Relaxed surfaces of PbZrO4 (I41/a)

Miller indices refer to the conventional cell with roughly a = 5.2 Å, c = 10.7 Å. A slab's termination, or an adsorbate's site, needn't be the most stable one. Unless it was free, the lattice is the bulk crystal's, which may come from another functional.

A (114) slab (40 O, 10 Pb and 10 Zr atoms), relaxed in r2SCAN:
60
Lattice="7.3663 0 0 3.6832 9.1228 0 0 0 24.7775" pbc="T T F"
O 2.844 5.2 6.863
O 6.477 5.352 6.931
O 4.653 2.846 7.51
Pb 8.339 4.738 7.518
Zr 4.653 4.781 7.541
O 8.355 2.679 7.67
O 4.564 7.036 7.876
O 8.447 7.018 7.89
O 6.588 0.675 8.263
O 2.749 0.611 8.423
Pb 6.493 7.682 8.474
Zr 10.213 7.886 8.696
Pb 4.638 1.612 9.151
Zr 0.838 1.747 9.397
O 4.737 4.715 9.587
O 8.225 4.286 9.755
O 4.383 8.749 9.992
O 8.625 8.78 10.029
O 2.871 2.466 10.249
O 6.354 2.548 10.243
O 6.718 6.746 10.343
O 10.003 6.677 10.45
Pb 2.802 4.608 10.719
Zr 6.435 4.696 10.859
Zr 8.263 7.808 11.754
Pb 4.573 7.827 11.858
O 0.963 1.482 11.951
O 4.859 5.74 12.077
O 8.05 5.651 12.121
O 4.611 0.942 12.382
O 6.438 8.582 12.395
O 6.19 3.785 12.7
O 3 3.873 12.656
O 10.086 8.042 12.826
Pb 6.477 1.697 12.919
Zr 2.787 1.716 13.024
Zr 4.614 4.829 13.919
Pb 8.248 4.916 14.059
O 8.413 2.848 14.327
O 4.332 2.778 14.435
O 4.695 6.976 14.534
O 8.179 7.058 14.529
O 2.425 0.745 14.748
O 6.667 0.776 14.786
O 2.825 5.239 15.022
O 6.312 4.809 15.19
Zr 10.211 7.777 15.38
Pb 6.412 7.912 15.626
Zr 0.836 1.639 16.082
Pb 4.557 1.842 16.303
O 8.3 8.913 16.355
O 4.461 8.849 16.515
O 2.602 2.507 16.888
O 6.485 2.488 16.902
O 10.06 6.846 17.107
Zr 6.397 4.743 17.236
Pb 2.71 4.786 17.26
O 6.396 6.679 17.267
O 4.573 4.172 17.846
O 8.206 4.324 17.914
